Relaxed point defects in LuCuO2 (P63/mmc)

Each is one defect in a periodic cell, named by the atoms that it adds and removes. Nearby atoms may have rearranged, and its site needn't be the most stable one. Unless it was free, the lattice is the bulk crystal's, which may come from another functional.

O in place of one Cu atom (Cu17Lu18O37, charge -2, atomic moments summing to 0.9 μB), relaxed in r2SCAN:
72
Lattice="10.2813 0 0 5.1406 8.9038 0 0 0 11.3789" pbc="T T T"
Lu 5.141 3.002 0.096
Lu 10.281 5.956 0.145
Lu 10.281 0.038 0.549
O 3.407 1.967 1.022
O 6.874 1.967 1.023
O 10.281 2.122 1.01
O 5.141 5.029 1.011
O 8.505 4.96 1.023
O 12.055 4.96 1.023
O 7.034 7.845 0.994
O 13.526 7.845 0.993
O 10.281 7.998 1.015
Cu 3.496 1.953 2.837
Cu 6.785 1.957 2.838
Cu 5.149 5.029 2.838
Cu 8.443 5.057 2.836
Cu 12.116 5.065 2.836
Cu 6.986 7.792 2.835
Cu 13.571 7.793 2.835
Cu 10.288 8.011 2.838
O 5.136 8.537 2.835
O 12.057 4.966 4.65
O 3.411 1.969 4.652
O 6.871 1.969 4.653
O 10.281 2.124 4.656
O 5.141 5.032 4.666
O 8.506 4.966 4.65
O 7.037 7.846 4.676
O 13.525 7.846 4.678
O 10.282 8 4.661
Lu 10.282 0.039 5.119
Lu 10.283 5.959 5.532
Lu 5.142 3.006 5.585
Lu 8.619 2.955 5.69
Lu 11.947 2.954 5.69
Lu 3.421 0.029 5.789
Lu 6.862 0.029 5.793
Lu 6.854 5.971 5.803
Lu 13.71 5.97 5.804
O 1.653 0.967 6.683
O 8.632 0.967 6.684
O 5.141 1.081 6.727
O 3.459 3.944 6.718
O 6.825 3.944 6.718
O 10.283 4.061 6.711
O 8.649 6.913 6.728
O 11.918 6.911 6.729
O 5.141 7.056 6.685
Cu 1.581 0.918 8.522
Cu 8.702 0.918 8.522
Cu 5.141 1.114 8.529
Cu 3.481 3.924 8.528
Cu 6.797 3.924 8.528
Cu 10.284 4.107 8.526
Cu 8.693 6.888 8.529
Cu 11.869 6.882 8.53
Cu 5.14 7.155 8.524
O 5.141 1.079 10.332
O 3.461 3.941 10.338
O 6.821 3.941 10.337
O 10.282 4.061 10.34
O 8.647 6.909 10.33
O 11.917 6.909 10.33
O 1.653 0.963 10.361
O 8.629 0.963 10.361
O 5.14 7.052 10.363
Lu 3.419 0.027 11.264
Lu 6.861 0.027 11.263
Lu 6.852 5.968 11.251
Lu 13.711 5.966 11.252
Lu 8.617 2.951 11.356
Lu 11.946 2.95 11.356

Lu in place of one O atom (Cu18Lu19O35, charge +1), loosely relaxed in r2SCAN:
72
Lattice="10.2813 0 0 5.1406 8.9038 0 0 0 11.3789" pbc="T T T"
Lu 1.741 2.905 0.015
Lu 6.882 5.846 0.005
Lu 8.578 8.843 0.027
Lu 8.526 2.877 0.066
Lu 3.458 5.875 0.227
O 13.767 7.958 0.922
O 3.469 1.934 1.011
O 6.785 1.901 1.015
O 5.251 4.804 0.972
O 6.818 7.842 0.96
O 10.296 7.82 1.026
O 11.656 4.721 1.292
O 8.677 4.829 1.254
Cu 10.217 1.543 2.303
Cu 3.44 2.037 2.831
Cu 6.854 2.032 2.834
Cu 5.037 5.176 2.816
Cu 12.868 5.314 2.819
Cu 13.89 7.494 2.783
Cu 6.754 7.774 2.78
Cu 10.324 7.873 2.846
Cu 7.508 5.103 2.861
Lu 10.235 4.168 2.979
O 10.27 2.283 4.369
O 8.699 4.947 4.489
O 11.7 4.891 4.482
O 6.874 7.962 4.59
O 13.715 8.086 4.603
O 6.846 2.036 4.66
O 3.431 2.063 4.653
O 5.267 4.94 4.676
O 10.307 7.912 4.667
Lu 13.73 6.004 5.4
Lu 3.444 0.06 5.622
Lu 10.287 0.057 5.581
Lu 6.884 0.039 5.678
Lu 5.144 3.032 5.739
Lu 8.558 3.002 5.702
Lu 12.003 3.025 5.729
Lu 6.866 5.999 5.683
Lu 10.304 6.006 5.861
O 5.126 7 6.62
O 1.689 1.038 6.667
O 5.14 1.018 6.7
O 8.637 1.053 6.683
O 6.911 4.035 6.722
O 3.39 4.101 6.673
O 12.09 6.926 6.698
O 8.554 7 6.72
O 10.266 3.972 6.764
Cu 5.124 0.947 8.507
Cu 1.668 1.04 8.501
Cu 8.656 1.08 8.506
Cu 6.994 3.955 8.532
Cu 3.322 4.092 8.521
Cu 12.118 6.793 8.538
Cu 5.085 6.853 8.459
Cu 8.558 6.906 8.536
Cu 10.241 3.837 8.582
O 5.132 0.888 10.315
O 1.72 0.976 10.336
O 8.587 0.996 10.327
O 6.949 3.878 10.347
O 5.136 6.75 10.302
O 10.251 3.808 10.41
O 3.34 3.959 10.374
O 8.576 6.848 10.353
O 12.045 6.776 10.381
Lu 5.143 8.753 11.159
Lu 5.136 2.907 11.264
Lu 10.288 5.86 11.3
Lu 12.009 8.824 11.361

Lu in place of one O atom (Cu18Lu19O35, charge +3), loosely relaxed in r2SCAN:
72
Lattice="10.2813 0 0 5.1406 8.9038 0 0 0 11.3789" pbc="T T T"
Lu 1.755 2.865 0.02
Lu 8.531 2.866 0.017
O 3.466 1.879 1.019
O 6.819 1.882 1.021
O 5.143 4.841 1.012
O 6.836 7.802 0.979
O 10.28 7.799 1.021
O 13.727 7.799 0.984
O 11.85 4.812 1.249
O 8.722 4.807 1.256
Cu 10.293 1.573 2.346
Cu 3.417 1.949 2.833
Cu 6.86 1.948 2.835
Cu 5.142 5.005 2.816
Cu 12.809 5.439 2.833
Cu 7.775 5.482 2.828
Cu 6.82 7.84 2.784
Cu 13.742 7.827 2.79
Cu 10.278 7.86 2.842
Lu 10.282 4.193 2.981
O 10.28 2.343 4.341
O 8.736 4.966 4.477
O 11.829 4.965 4.479
O 3.408 2.047 4.648
O 6.868 2.047 4.65
O 5.138 4.999 4.625
O 6.855 7.969 4.587
O 13.7 7.965 4.592
O 10.278 7.918 4.662
Lu 10.278 0.058 5.583
Lu 3.428 0.061 5.655
Lu 6.85 0.06 5.656
Lu 5.14 3.014 5.687
Lu 8.558 3.018 5.735
Lu 12.002 3.017 5.738
Lu 6.85 5.998 5.664
Lu 13.71 5.998 5.669
Lu 10.28 6.024 5.864
O 5.142 7.016 6.641
O 1.654 1.037 6.667
O 5.139 1.034 6.69
O 8.625 1.039 6.667
O 3.408 4.046 6.695
O 6.872 4.047 6.693
O 8.519 6.982 6.713
O 12.041 6.981 6.714
O 10.281 3.992 6.756
Cu 1.614 1.017 8.507
Cu 5.142 0.956 8.505
Cu 8.665 1.015 8.508
Cu 3.349 3.966 8.522
Cu 6.935 3.967 8.521
Cu 5.144 6.9 8.471
Cu 8.515 6.863 8.53
Cu 12.047 6.866 8.531
Cu 10.283 3.843 8.582
O 1.682 0.939 10.347
O 5.145 0.878 10.318
O 8.602 0.937 10.349
O 5.142 6.762 10.299
O 8.557 6.802 10.348
O 12.011 6.807 10.348
O 10.285 3.796 10.42
O 3.37 3.863 10.354
O 6.914 3.862 10.352
Lu 5.143 8.738 11.245
Lu 5.143 2.859 11.318
Lu 10.286 5.851 11.29
Lu 3.429 5.83 11.355
Lu 6.858 5.83 11.361
Lu 8.575 8.814 11.362
Lu 11.991 8.814 11.371

Lu in place of one O atom (Cu18Lu19O35, charge +5), loosely relaxed in r2SCAN:
72
Lattice="10.2813 0 0 5.1406 8.9038 0 0 0 11.3789" pbc="T T T"
Lu 8.564 8.888 0.024
Lu 11.994 8.891 0.037
Lu 6.869 5.911 0.109
Lu 13.691 5.915 0.13
O 3.394 2.017 0.976
O 6.879 2.024 0.979
O 10.275 7.843 1.038
O 6.765 7.938 1.013
O 13.798 7.949 1.022
O 5.143 4.867 1.054
O 8.723 4.769 1.21
O 11.84 4.763 1.217
Cu 3.424 2.094 2.794
Cu 6.839 2.124 2.797
Cu 2.728 4.566 2.836
Cu 7.575 4.658 2.831
Cu 5.149 4.854 2.842
Cu 6.677 7.98 2.825
Cu 13.928 8.033 2.834
Cu 10.27 7.866 2.852
Lu 10.285 4.487 2.968
Cu 10.386 0.998 3.148
O 10.279 2.607 4.055
O 11.876 5.009 4.446
O 8.692 5.017 4.458
O 3.438 2.009 4.603
O 6.832 2.011 4.607
O 5.141 4.936 4.619
O 6.771 7.968 4.636
O 13.792 7.978 4.643
O 10.277 7.871 4.664
Lu 3.422 0.031 5.638
Lu 6.857 0.03 5.636
Lu 8.564 2.992 5.613
Lu 11.996 2.993 5.628
Lu 6.881 5.941 5.603
Lu 13.674 5.945 5.584
Lu 5.138 2.973 5.743
Lu 10.282 6.022 5.942
Lu 5.138 8.743 5.97
O 3.359 4.006 6.637
O 6.921 3.999 6.637
O 5.139 0.98 6.7
O 1.673 1.064 6.664
O 8.607 1.066 6.663
O 10.279 3.93 6.678
O 5.137 6.772 6.726
O 8.494 6.966 6.731
O 12.071 6.963 6.732
Cu 5.138 0.948 8.521
Cu 1.638 1.088 8.499
Cu 8.637 1.087 8.498
Cu 10.277 3.832 8.505
Cu 3.389 4.073 8.46
Cu 6.894 4.058 8.458
Cu 5.126 6.673 8.538
Cu 8.474 6.902 8.557
Cu 12.097 6.9 8.561
O 5.14 0.932 10.347
O 1.671 1.003 10.341
O 8.601 1.001 10.34
O 10.281 3.877 10.35
O 3.45 4.042 10.292
O 6.827 4.033 10.288
O 5.136 6.726 10.359
O 8.516 6.879 10.388
O 12.052 6.88 10.397
Lu 1.839 3.012 11.138
Lu 8.438 3.01 11.144
Lu 5.135 8.705 11.074
Lu 10.279 5.935 11.239
Lu 5.139 2.931 11.285

Lu in place of one O atom (Cu18Lu19O35, charge +2, atomic moments summing to 0.7 μB), loosely relaxed in r2SCAN:
72
Lattice="10.2813 0 0 5.1406 8.9038 0 0 0 11.3789" pbc="T T T"
Lu 1.743 2.883 0.021
Lu 8.531 2.873 0.043
Lu 8.578 8.828 0.012
Lu 3.436 5.847 0.137
O 3.468 1.91 1.014
O 6.801 1.895 1.015
O 5.204 4.817 1
O 6.823 7.825 0.965
O 10.292 7.81 1.024
O 13.752 7.893 0.951
O 8.701 4.819 1.246
O 11.744 4.767 1.282
Cu 10.262 1.554 2.313
Cu 3.422 1.999 2.832
Cu 6.855 2.007 2.833
Cu 5.121 5.035 2.822
Cu 7.618 5.196 2.847
Cu 12.881 5.386 2.827
Cu 6.795 7.807 2.781
Cu 13.783 7.777 2.782
Cu 10.306 7.873 2.844
Lu 10.271 4.184 2.981
O 10.279 2.313 4.353
O 11.758 4.926 4.479
O 8.717 4.955 4.491
O 6.861 7.963 4.59
O 13.709 8.036 4.598
O 6.854 2.041 4.656
O 3.418 2.06 4.652
O 5.212 4.964 4.651
O 10.296 7.915 4.664
Lu 13.708 5.995 5.503
Lu 3.435 0.059 5.627
Lu 10.287 0.055 5.594
Lu 6.863 0.053 5.673
Lu 5.142 3.02 5.719
Lu 8.562 3.007 5.711
Lu 11.996 3.018 5.734
Lu 6.858 6.001 5.676
Lu 10.289 6.014 5.861
O 5.12 6.998 6.628
O 1.677 1.036 6.668
O 5.135 1.024 6.694
O 8.63 1.045 6.676
O 6.894 4.04 6.707
O 3.396 4.082 6.682
O 12.071 6.949 6.703
O 8.536 6.995 6.717
O 10.27 3.982 6.762
Cu 5.131 0.947 8.505
Cu 1.653 1.024 8.504
Cu 8.657 1.04 8.507
Cu 3.339 4.039 8.522
Cu 6.957 3.964 8.526
Cu 12.09 6.833 8.534
Cu 5.097 6.861 8.466
Cu 8.536 6.894 8.534
Cu 10.264 3.843 8.582
O 5.137 0.882 10.315
O 1.708 0.959 10.34
O 8.593 0.967 10.337
O 6.932 3.872 10.35
O 5.125 6.746 10.306
O 10.269 3.803 10.414
O 3.351 3.921 10.367
O 8.565 6.827 10.351
O 12.038 6.788 10.367
Lu 5.147 8.747 11.188
Lu 5.139 2.881 11.282
Lu 10.288 5.857 11.293
Lu 6.869 5.839 11.376
Lu 11.997 8.822 11.361

Lu in place of one O atom (Cu18Lu19O35, charge +4, atomic moments summing to 0.6 μB), relaxed in r2SCAN:
72
Lattice="10.2813 0 0 5.1406 8.9038 0 0 0 11.3789" pbc="T T T"
Lu 8.575 8.846 -0.001
Lu 11.992 8.847 0.007
Lu 3.414 5.874 0.054
Lu 6.874 5.873 0.053
O 3.449 1.946 1.001
O 6.837 1.952 1.001
O 5.144 4.843 1.022
O 10.281 7.823 1.031
O 6.82 7.863 0.993
O 13.748 7.865 1
O 8.722 4.772 1.245
O 11.843 4.775 1.25
Cu 10.315 1.338 2.684
Cu 3.405 2.085 2.815
Cu 6.866 2.102 2.815
Cu 2.718 4.598 2.848
Cu 7.574 4.65 2.846
Cu 5.145 4.862 2.814
Cu 10.276 7.887 2.844
Cu 6.668 8.065 2.794
Cu 13.914 8.082 2.798
Lu 10.282 4.318 2.984
O 10.279 2.48 4.239
O 8.703 4.984 4.464
O 11.859 4.984 4.457
O 3.424 2.057 4.631
O 6.848 2.06 4.631
O 5.138 4.973 4.599
O 6.808 8.002 4.608
O 13.75 8.006 4.61
O 10.277 7.915 4.658
Lu 3.422 0.061 5.636
Lu 6.855 0.063 5.633
Lu 6.874 5.991 5.594
Lu 13.682 5.992 5.588
Lu 5.138 3.015 5.742
Lu 8.56 3.016 5.702
Lu 11.997 3.018 5.707
Lu 5.139 8.85 5.799
Lu 10.278 6.038 5.885
O 5.139 1.022 6.688
O 1.674 1.066 6.678
O 8.604 1.066 6.678
O 10.279 3.986 6.731
O 3.384 4.063 6.666
O 6.893 4.061 6.666
O 5.139 6.897 6.678
O 8.505 6.983 6.709
O 12.055 6.983 6.707
Cu 5.141 0.953 8.504
Cu 1.63 1.059 8.513
Cu 8.649 1.053 8.513
Cu 3.352 4.044 8.494
Cu 6.927 4.044 8.492
Cu 5.139 6.788 8.505
Cu 8.497 6.873 8.535
Cu 12.069 6.876 8.534
Cu 10.284 3.861 8.556
O 5.145 0.898 10.322
O 3.392 3.947 10.326
O 6.889 3.945 10.322
O 5.142 6.752 10.339
O 1.678 0.967 10.351
O 8.606 0.964 10.351
O 10.286 3.837 10.396
O 8.547 6.831 10.364
O 12.026 6.834 10.365
Lu 5.143 8.724 11.193
Lu 1.795 2.93 11.283
Lu 5.142 2.89 11.267
Lu 8.49 2.929 11.277
Lu 10.287 5.891 11.282

Cu in place of one O atom (Cu19Lu18O35, charge +3), loosely relaxed in r2SCAN:
72
Lattice="10.2813 0 0 5.1406 8.9038 0 0 0 11.3789" pbc="T T T"
Lu 3.425 0.025 0.002
Lu 5.132 2.983 0.048
Lu 6.857 5.975 0.033
O 3.37 2.039 1.003
O 6.891 2.023 1.003
O 8.562 4.93 0.995
O 12.033 4.944 0.965
O 5.114 4.992 0.995
O 10.29 7.936 1.021
O 13.737 7.915 0.97
O 6.799 7.966 1.005
Cu 3.368 2.035 2.82
Cu 6.944 1.975 2.812
Cu 8.607 4.913 2.802
Cu 5.109 4.996 2.797
Cu 12.075 4.951 2.773
Cu 10.304 7.93 2.839
Cu 13.726 7.858 2.777
Cu 6.804 7.977 2.822
Cu 9.22 1.184 3.157
Cu 10.395 3.324 3.152
O 10.287 1.995 4.541
O 3.427 1.974 4.631
O 6.931 1.974 4.624
O 8.62 4.91 4.614
O 12 4.92 4.584
O 5.166 4.95 4.592
O 6.872 7.947 4.633
O 13.747 7.961 4.587
O 10.314 7.916 4.653
Lu 5.167 2.966 5.615
Lu 3.46 5.94 5.62
Lu 6.882 5.945 5.617
Lu 3.456 0.003 5.689
Lu 6.873 0.003 5.712
Lu 1.767 2.964 5.733
Lu 10.307 5.944 5.702
Lu 5.192 8.891 5.742
Lu 8.57 2.987 5.805
O 3.471 3.979 6.65
O 1.732 1.004 6.736
O 5.173 1.018 6.704
O 8.613 0.984 6.735
O 6.845 3.984 6.68
O 10.327 3.952 6.734
O 5.163 6.909 6.654
O 8.581 6.911 6.699
O 12.05 6.91 6.68
Cu 5.153 1.038 8.526
Cu 3.502 3.981 8.456
Cu 6.796 4.006 8.488
Cu 5.169 6.894 8.459
Cu 8.564 6.924 8.521
Cu 12.02 6.924 8.497
Cu 8.668 1.037 8.554
Cu 1.646 1.052 8.552
Cu 10.307 3.885 8.554
O 3.5 3.987 10.269
O 6.783 4.02 10.306
O 5.168 6.897 10.271
O 8.555 6.951 10.348
O 11.987 6.953 10.315
O 1.651 1.045 10.386
O 5.133 1.033 10.353
O 8.632 1.049 10.389
O 10.281 3.911 10.389
Lu 1.849 3.06 11.17
Lu 8.432 3.066 11.178
Lu 5.144 8.777 11.189
Lu 6.844 0.02 11.338
Lu 10.281 5.973 11.345
Lu 13.712 5.96 11.299

Cu in place of one Lu atom (Cu19Lu17O36, charge -2), loosely relaxed in r2SCAN:
72
Lattice="10.2813 0 0 5.1406 8.9038 0 0 0 11.3789" pbc="T T T"
Lu 10.281 5.938 0.041
O 8.558 4.955 1.028
O 12.004 4.955 1.028
O 10.279 7.937 1.011
O 3.439 1.983 1.057
O 6.84 1.985 1.058
O 10.281 2.092 1.06
O 5.14 4.947 1.069
O 6.973 7.908 1.072
O 13.591 7.91 1.071
Cu 5.142 8.345 1.172
Cu 10.282 1.994 2.836
Cu 8.543 4.964 2.834
Cu 12.019 4.964 2.834
Cu 10.28 7.933 2.822
Cu 3.456 1.965 2.859
Cu 6.827 1.967 2.86
Cu 5.143 4.922 2.874
Cu 7.017 7.875 2.877
Cu 13.548 7.875 2.876
O 10.281 7.914 4.647
O 3.441 1.963 4.676
O 6.841 1.965 4.677
O 10.281 1.983 4.651
O 5.141 4.929 4.693
O 8.548 4.929 4.655
O 12.014 4.93 4.655
O 6.897 7.866 4.681
O 13.666 7.866 4.681
Lu 10.282 5.921 5.634
Lu 5.142 8.881 5.594
Lu 1.714 2.952 5.681
Lu 5.141 2.956 5.709
Lu 8.569 2.952 5.684
Lu 3.424 5.914 5.731
Lu 6.858 5.914 5.729
Lu 8.574 8.888 5.706
Lu 11.99 8.888 5.705
O 1.683 0.961 6.643
O 8.603 0.959 6.643
O 5.143 0.975 6.718
O 3.419 3.931 6.727
O 6.865 3.931 6.728
O 10.283 3.958 6.691
O 5.142 6.946 6.669
O 8.599 6.898 6.71
O 11.966 6.899 6.71
Cu 1.85 1.075 8.443
Cu 8.431 1.072 8.442
Cu 5.141 1.009 8.535
Cu 10.281 3.984 8.516
Cu 5.14 6.776 8.473
Cu 8.599 6.899 8.528
Cu 11.964 6.901 8.528
Cu 3.429 3.941 8.551
Cu 6.851 3.943 8.552
O 1.981 1.159 10.205
O 8.293 1.162 10.202
O 5.141 6.656 10.242
O 5.141 1.021 10.344
O 10.281 3.989 10.326
O 8.583 6.922 10.335
O 11.98 6.923 10.335
O 3.43 3.971 10.364
O 6.851 3.972 10.365
Lu 3.393 0.034 11.317
Lu 6.887 0.034 11.319
Lu 3.449 5.965 11.346
Lu 6.832 5.965 11.347
Lu 8.601 2.912 11.371
Lu 11.961 2.912 11.371
Lu 5.141 2.984 11.377

Cu in place of one Lu atom (Cu19Lu17O36, charge -1, atomic moments summing to 1 μB), loosely relaxed in r2SCAN:
72
Lattice="10.2813 0 0 5.1406 8.9038 0 0 0 11.3789" pbc="T T T"
Lu 10.281 5.9 0.044
Lu 6.839 5.974 0.047
Lu 13.723 5.973 0.047
Cu 5.142 8.841 0.038
Lu 8.533 8.888 0.001
Lu 12.041 8.884 0.005
O 10.279 1.773 0.955
O 3.435 1.966 1.039
O 6.844 1.965 1.039
O 8.558 4.902 1.043
O 12.002 4.903 1.043
O 10.283 7.893 1.034
O 5.141 4.935 1.054
O 6.866 7.917 1.057
O 13.697 7.911 1.059
Cu 10.28 1.812 2.774
Cu 3.443 1.969 2.848
Cu 6.837 1.967 2.849
Cu 10.282 7.907 2.843
Cu 5.141 4.946 2.875
Cu 8.545 4.943 2.853
Cu 12.016 4.942 2.852
Cu 6.846 7.926 2.853
Cu 13.716 7.923 2.854
O 10.279 1.979 4.6
O 3.441 1.979 4.665
O 6.839 1.978 4.665
O 5.141 4.96 4.701
O 8.555 4.962 4.672
O 12.005 4.961 4.672
O 6.862 7.889 4.673
O 10.281 7.908 4.663
O 13.703 7.889 4.674
Lu 5.141 2.966 5.713
Lu 8.57 2.965 5.66
Lu 11.99 2.965 5.659
Lu 6.856 5.94 5.744
Lu 10.281 5.934 5.691
Lu 13.707 5.94 5.741
Lu 5.14 8.902 5.653
Lu 8.57 8.9 5.691
Lu 11.995 8.898 5.689
O 1.7 0.993 6.676
O 5.143 0.984 6.724
O 8.582 0.993 6.676
O 3.414 3.943 6.728
O 6.868 3.941 6.73
O 10.281 3.942 6.709
O 8.582 6.93 6.736
O 11.982 6.929 6.736
O 5.141 6.951 6.771
Cu 1.72 0.977 8.497
Cu 5.142 0.98 8.545
Cu 8.563 0.975 8.497
Cu 10.28 3.924 8.536
Cu 3.405 3.939 8.55
Cu 6.873 3.939 8.552
Cu 8.578 6.906 8.555
Cu 11.983 6.905 8.554
Cu 5.141 7.08 8.602
O 1.789 0.988 10.291
O 8.499 0.986 10.291
O 5.147 0.975 10.358
O 10.28 3.928 10.358
O 3.425 3.965 10.362
O 6.854 3.967 10.364
O 8.576 6.888 10.368
O 11.988 6.887 10.367
O 5.141 7.062 10.422
Lu 1.698 2.882 11.361
Lu 8.58 2.88 11.36
Lu 5.14 2.958 11.371

One interstitial Cu atom (Cu39Lu38O76, charge +1), relaxed in r2SCAN:
153
Lattice="-3.4271 -5.9359 11.3789 -8.5677 -2.9679 -11.3789 1.7135 -14.8397 0" pbc="T T T"
O -6.823 -15.849 -10.35
Cu -6.848 -9.897 -8.553
Cu -7.065 -15.709 -8.525
Cu -8.529 -6.894 -8.548
Cu -6.849 -4.183 -8.531
O -5.138 -12.866 -6.752
O -6.903 -15.8 -6.721
O -8.567 -12.886 -6.723
O -6.845 -9.9 -6.742
O -8.545 -6.918 -6.734
O -5.152 -6.922 -6.726
O -6.851 -4.005 -6.727
Lu -6.86 -17.808 -5.719
Lu -5.139 -14.838 -5.713
Lu -6.85 -11.877 -5.714
Lu -3.427 -11.874 -5.707
Lu -8.562 -8.91 -5.727
Lu -5.135 -8.911 -5.707
Lu -5.134 -2.973 -5.709
Lu -8.58 -14.831 -5.624
Lu -6.849 -5.95 -5.649
O -6.869 -19.776 -4.68
O -8.564 -16.842 -4.663
O -5.142 -16.821 -4.696
O -6.831 -13.844 -4.662
O -3.446 -13.846 -4.663
O -8.567 -10.886 -4.692
O -5.141 -10.889 -4.677
O -10.277 -7.913 -4.705
O -6.855 -7.941 -4.673
O -3.428 -7.911 -4.676
O -5.125 -4.938 -4.669
O -3.428 -1.999 -4.662
Cu -6.845 -19.772 -2.869
Cu -5.144 -16.82 -2.874
Cu -8.572 -10.904 -2.879
Cu -5.143 -10.886 -2.86
Cu -1.708 -10.89 -2.861
Cu -10.279 -7.914 -2.896
Cu -6.84 -7.917 -2.864
Cu -3.428 -7.915 -2.86
Cu -5.136 -4.943 -2.855
Cu -1.72 -4.945 -2.865
Cu -8.566 -16.833 -2.849
Cu -10.295 -13.834 -2.847
Cu -6.841 -13.846 -2.848
Cu -3.438 -13.845 -2.849
Cu -3.429 -1.989 -2.848
O -10.312 -19.779 -1.059
O -6.827 -19.778 -1.054
O -5.146 -16.82 -1.054
O -8.575 -10.911 -1.061
O -10.282 -7.915 -1.079
O -6.834 -7.895 -1.05
O -8.568 -16.822 -1.033
O -1.711 -16.81 -1.033
O -3.422 -13.851 -1.034
O -10.28 -13.846 -1.034
O -6.858 -13.85 -1.034
O -0.025 -13.829 -1.045
O -5.145 -10.88 -1.041
O -1.707 -10.889 -1.042
O -3.43 -7.918 -1.043
O 0 -7.919 -1.043
O -5.15 -4.951 -1.04
O -1.715 -4.947 -1.048
Lu -8.571 -20.735 -0.142
Lu -8.535 -8.925 -0.137
Lu -10.287 -17.798 -0.005
Lu -6.85 -17.798 -0.002
Lu -3.43 -17.804 -0.025
Lu -8.567 -14.843 -0.009
Lu -5.142 -14.841 -0.017
Lu -1.726 -14.84 0.01
Lu -10.282 -11.893 -0.014
Lu -6.848 -11.881 -0.004
Lu -3.43 -11.872 -0.018
Lu -0.019 -11.86 -0.003
Lu -5.129 -8.907 -0.002
Lu -1.716 -8.904 -0.018
Lu -6.837 -5.926 -0.007
Lu -3.426 -5.938 -0.022
Lu -0.005 -5.94 -0.021
Lu -1.721 -2.979 -0.009
O -8.57 -18.828 0.993
O -5.14 -18.798 1.025
O -10.286 -15.828 1.013
O -6.853 -15.828 1.02
O -3.435 -15.835 1.018
O 0.03 -15.818 0.992
O -8.572 -12.857 1.023
O -5.138 -12.862 1.016
O -1.713 -12.855 1.032
O -10.283 -9.859 1.024
O -6.881 -9.88 0.992
O -3.424 -9.896 1.015
O -0.001 -9.895 1.025
O -8.602 -6.943 1.028
O -5.143 -6.924 1.022
O -1.716 -6.927 1.006
O -3.434 -3.959 1.005
O 0 -3.957 1.016
Cu -8.579 -22.747 2.043
Cu -8.567 -18.805 2.812
Cu -5.151 -18.842 2.842
Cu -6.85 -15.831 2.835
Cu -3.434 -15.828 2.832
Cu 0.01 -15.821 2.809
Cu -5.138 -12.863 2.831
Cu -8.6 -12.83 2.839
Cu -1.665 -12.84 2.848
Cu -6.864 -9.891 2.809
Cu -3.427 -9.899 2.829
Cu 0.012 -9.947 2.841
Cu -5.192 -6.911 2.836
Cu -1.715 -6.928 2.818
Cu -3.435 -3.955 2.818
Cu -6.657 -21.655 2.853
O -6.849 -15.831 4.648
O -3.429 -15.825 4.644
O 0.001 -15.822 4.622
O -5.138 -12.865 4.645
O -6.858 -9.893 4.625
O -3.431 -9.898 4.641
O -1.712 -6.927 4.629
O -3.43 -3.952 4.629
O -6.809 -21.742 4.657
O -5.141 -18.817 4.657
O -1.698 -12.845 4.664
O -5.162 -6.915 4.651
Lu -3.426 -5.933 5.649
Lu -1.711 -2.965 5.647
Lu -5.13 -20.769 5.744
Lu -3.426 -17.804 5.666
Lu -5.138 -14.84 5.683
Lu -1.713 -14.838 5.666
Lu -6.852 -11.873 5.664
Lu -3.432 -11.871 5.68
Lu -5.143 -8.905 5.663
Lu -1.717 -8.902 5.657
O -3.4 -19.773 6.711
O -5.14 -16.824 6.703
O -1.706 -16.819 6.688
O -3.421 -13.851 6.705
O -5.148 -10.879 6.699
O -1.738 -10.862 6.721
O -3.429 -7.909 6.684
Cu -3.427 -19.76 8.52
Cu -1.732 -16.812 8.501
Cu -3.425 -13.856 8.52
Cu -3.423 -7.932 8.497
O -3.421 -7.943 10.314
Lu -3.463 -5.959 11.235
